Relaxed structures: Ta3Mo2Rh

Films of Ta3Mo2Rh with (010) faces were cut to different thicknesses. Each has the bulk's composition, and bare surfaces. Indices refer to the conventional cell of the ordered crystal (Cmmm). On the cubic axes of the simpler crystal in which Mo and Rh aren't told apart, (010) is of the type {110}. The in-plane lattice was held at the bulk's, and all atoms relaxed.

Ta3Mo2Rh (Cmmm), relaxed in PBEsol:
{"group": "Cmmm", "cell": {"a": 4.483, "b": 13.396, "c": 3.208}, "sites": [["Mo", "4j", 0, 0.1638, 0.5], ["Rh", "2c", 0, 0.5, 0.5], ["Ta", "2a", 0, 0, 0], ["Ta", "4i", 0, 0.3311, 0]]}

The (010) surface of Ta3Mo2Rh (Cmmm), 6.7 Å film, relaxed in r2SCAN:
6
Lattice="3.2253 0 0 0 4.5116 0 0 0 17.5263" pbc="T T F"
Ta 0 0 6.586
Mo 1.613 2.256 6.594
Rh 1.613 0 8.763
Ta 0 2.256 8.763
Ta 0 0 10.94
Mo 1.613 2.256 10.933

The (010) surface of Ta3Mo2Rh (Cmmm), 6.7 Å film, relaxed in PBEsol:
6
Lattice="3.2078 0 0 0 4.4832 0 0 0 17.5263" pbc="T T F"
Ta 0 0 6.596
Mo 1.604 2.242 6.611
Rh 1.604 0 8.763
Ta 0 2.242 8.763
Ta 0 0 10.93
Mo 1.604 2.242 10.915

The (010) surface of Ta3Mo2Rh (Cmmm), 13.4 Å film, relaxed in r2SCAN:
12
Lattice="3.2253 0 0 0 4.5116 0 0 0 24.2243" pbc="T T F"
Ta 0 0 6.563
Mo 1.613 2.256 6.594
Rh 1.613 0 8.736
Ta 0 2.256 8.723
Mo 1.613 2.256 10.949
Ta 0 0 11.025
Ta 0 2.256 13.199
Mo 1.613 0 13.275
Ta 0 0 15.501
Rh 1.613 2.256 15.488
Mo 1.613 0 17.631
Ta 0 2.256 17.662

The (010) surface of Ta3Mo2Rh (Cmmm), 13.4 Å film, relaxed in PBEsol:
12
Lattice="3.2078 0 0 0 4.4832 0 0 0 24.2243" pbc="T T F"
Ta 0 0 6.594
Mo 1.604 2.242 6.625
Ta 0 2.242 8.741
Rh 1.604 0 8.765
Ta 0 0 11.027
Mo 1.604 2.242 10.958
Ta 0 2.242 13.197
Mo 1.604 0 13.266
Ta 0 0 15.484
Rh 1.604 2.242 15.459
Mo 1.604 0 17.599
Ta 0 2.242 17.63

The (010) surface of Ta3Mo2Rh (Cmmm), 20.1 Å film, relaxed in r2SCAN:
18
Lattice="3.2253 0 0 0 4.5116 0 0 0 30.9223" pbc="T T F"
Ta 0 0 6.537
Mo 1.613 2.256 6.567
Rh 1.613 0 8.71
Ta 0 2.256 8.706
Mo 1.613 2.256 10.926
Ta 0 0 11.005
Ta 0 2.256 13.183
Mo 1.613 0 13.253
Ta 0 0 15.461
Rh 1.613 2.256 15.461
Mo 1.613 0 17.669
Ta 0 2.256 17.739
Ta 0 0 19.917
Mo 1.613 2.256 19.996
Rh 1.613 0 22.212
Ta 0 2.256 22.216
Ta 0 0 24.385
Mo 1.613 2.256 24.355

The (010) surface of Ta3Mo2Rh (Cmmm), 20.1 Å film, relaxed in PBEsol:
18
Lattice="3.2078 0 0 0 4.4832 0 0 0 30.9223" pbc="T T F"
Ta 0 0 6.589
Mo 1.604 2.242 6.619
Ta 0 2.242 8.745
Rh 1.604 0 8.759
Ta 0 0 11.029
Mo 1.604 2.242 10.954
Ta 0 2.242 13.199
Mo 1.604 0 13.265
Ta 0 0 15.461
Rh 1.604 2.242 15.461
Mo 1.604 0 17.657
Ta 0 2.242 17.723
Ta 0 0 19.893
Mo 1.604 2.242 19.968
Rh 1.604 0 22.163
Ta 0 2.242 22.177
Ta 0 0 24.334
Mo 1.604 2.242 24.303
